Relaxed structures from a DFT study of a free-standing (-101) film of 8 cation layers cut from monoclinic (P21/c) HfO2; with 1 NH3 taken up on each face per 35 Å² cell

They can include metastable forms, forms that only their symmetry keeps from distorting, and reference structures, such as a clean host or a free molecule. Many lattices were held, and may come from another functional. Learned potentials proposed many of the starting structures, and made any amorphous part.

A film (6 H, 16 Hf, 2 N and 32 O atoms), relaxed in r2SCAN+rVV10:
56
Lattice="5.1829 0 0 0 6.6928 0 0 0 32.9" pbc="T T F"
H 2.266 3.092 6.986
H 1.734 1.581 7.379
N 2.094 2.451 7.747
H 1.442 5.026 8.296
O 2.142 4.87 8.934
Hf 2.453 2.735 9.741
O 1.398 0.872 9.953
O 3.865 1.234 10.17
Hf 2.779 6.17 10.427
O 3.654 4.216 10.689
O 0.958 3.083 11.087
Hf 0.226 1.138 11.629
O 1.315 5.814 11.848
Hf 4.984 4.324 12.241
O 3.982 6.283 12.179
O 4.289 2.434 12.81
O 1.733 1.289 13.073
Hf 2.384 6.071 13.735
O 1.345 4.096 13.837
O 3.854 4.555 14.103
Hf 2.808 2.594 14.225
O 3.455 0.669 14.885
O 0.85 6.26 15.049
Hf 0.218 4.32 15.668
O 1.256 2.355 15.805
O 3.931 2.828 16.079
Hf 4.981 0.866 16.23
O 4.358 5.61 16.87
O 1.776 4.524 16.981
Hf 2.38 2.589 17.646
O 1.349 0.629 17.782
O 3.849 1.095 18.053
Hf 2.808 5.817 18.173
O 0.799 2.802 18.94
O 3.397 3.872 18.872
Hf 0.219 0.872 19.633
O 1.243 5.568 19.72
O 3.942 6.041 20.011
Hf 4.965 4.059 20.171
O 1.814 1.081 20.877
O 4.385 2.139 20.874
Hf 2.388 5.801 21.494
O 1.344 3.862 21.737
O 3.84 4.329 22.043
Hf 2.761 2.358 22.224
O 0.781 6.045 22.712
O 3.36 0.382 22.766
Hf 0.184 4.08 23.565
O 1.235 2.116 23.664
Hf 4.971 0.622 23.857
O 3.989 2.586 23.967
H 2.745 5.073 24.898
O 4.694 5.59 24.851
N 1.999 4.377 25.034
H 2.502 3.493 25.126
H 1.55 4.615 25.914

A film (6 H, 16 Hf, 2 N and 32 O atoms), relaxed in r2SCAN+rVV10:
56
Lattice="5.1829 0 0 0 6.6928 0 0 0 33.9" pbc="T T F"
H 2.315 3.103 7.004
H 1.797 1.587 7.393
N 2.152 2.458 7.764
H 1.478 5.03 8.327
O 2.186 4.874 8.956
Hf 2.511 2.741 9.758
O 1.456 0.878 9.97
O 3.924 1.238 10.181
Hf 2.838 6.175 10.441
O 3.719 4.223 10.695
O 1.021 3.088 11.109
Hf 0.283 1.142 11.643
O 1.375 5.817 11.864
O 4.04 6.287 12.193
Hf 5.041 4.329 12.255
O 4.339 2.44 12.815
O 1.783 1.291 13.093
Hf 2.441 6.074 13.751
O 1.397 4.098 13.857
O 3.908 4.559 14.114
Hf 2.865 2.597 14.236
O 3.52 0.676 14.887
O 0.919 6.26 15.078
Hf 0.272 4.324 15.688
O 1.317 2.354 15.826
O 3.988 2.829 16.087
Hf 5.033 0.863 16.248
O 4.386 5.62 16.865
O 1.794 4.521 17.036
Hf 2.441 2.584 17.653
O 1.397 0.62 17.814
O 3.907 1.093 18.073
Hf 2.863 5.817 18.212
O 3.509 3.881 18.822
O 0.927 2.772 19.012
Hf 0.272 0.852 19.664
O 1.316 5.582 19.786
O 3.986 6.043 20.043
Hf 5.03 4.067 20.15
O 4.372 2.158 20.807
O 1.744 1.008 21.087
Hf 2.447 5.812 21.646
O 1.446 3.854 21.708
O 3.964 4.324 22.036
Hf 2.872 2.307 22.257
O 3.612 0.361 22.789
O 1.126 5.918 23.207
Hf 0.243 3.967 23.459
O 1.329 2.211 23.719
O 4.044 2.571 23.929
Hf 5.099 0.707 24.143
O 4.776 5.268 24.945
H 4.067 5.113 25.574
N 4.726 0.992 26.134
H 4.365 1.862 26.5
H 4.89 0.349 26.896

A film (6 H, 16 Hf, 2 N and 32 O atoms), relaxed in r2SCAN+rVV10:
56
Lattice="5.1829 0 0 0 6.6928 0 0 0 33.8" pbc="T T F"
H 2.247 3.089 7.007
H 1.719 1.577 7.399
N 2.079 2.447 7.768
H 1.422 5.022 8.321
O 2.125 4.866 8.955
Hf 2.439 2.732 9.761
O 1.384 0.869 9.974
O 3.852 1.229 10.187
Hf 2.766 6.166 10.446
O 3.643 4.213 10.706
O 0.946 3.08 11.109
Hf 0.212 1.134 11.648
O 1.302 5.81 11.867
O 3.968 6.279 12.198
Hf 4.971 4.321 12.26
O 4.275 2.431 12.827
O 1.719 1.285 13.092
Hf 2.37 6.067 13.755
O 1.33 4.092 13.858
O 3.84 4.55 14.122
Hf 2.795 2.589 14.244
O 3.441 0.666 14.904
O 0.837 6.255 15.07
Hf 0.203 4.316 15.689
O 1.242 2.351 15.825
O 3.917 2.823 16.098
Hf 4.967 0.86 16.252
O 4.341 5.607 16.888
O 1.758 4.52 17.005
Hf 2.368 2.583 17.661
O 1.334 0.624 17.805
O 3.836 1.09 18.077
Hf 2.792 5.813 18.199
O 3.388 3.868 18.882
O 0.789 2.793 18.959
Hf 0.201 0.865 19.659
O 1.231 5.571 19.743
O 3.927 6.037 20.037
Hf 4.958 4.054 20.173
O 1.794 1.069 20.922
O 4.365 2.138 20.894
Hf 2.369 5.811 21.539
O 1.337 3.86 21.733
O 3.819 4.321 22.05
Hf 2.739 2.338 22.261
O 0.794 6.052 22.768
O 3.363 0.356 22.852
Hf 0.078 4.049 23.511
O 1.206 2.201 23.731
Hf 4.99 0.618 23.972
O 3.933 2.568 23.961
O 4.886 5.436 24.904
N 5.059 1.206 26.244
H 4.389 1.952 26.403
H 0.794 1.551 26.503
H 4.835 0.384 26.793
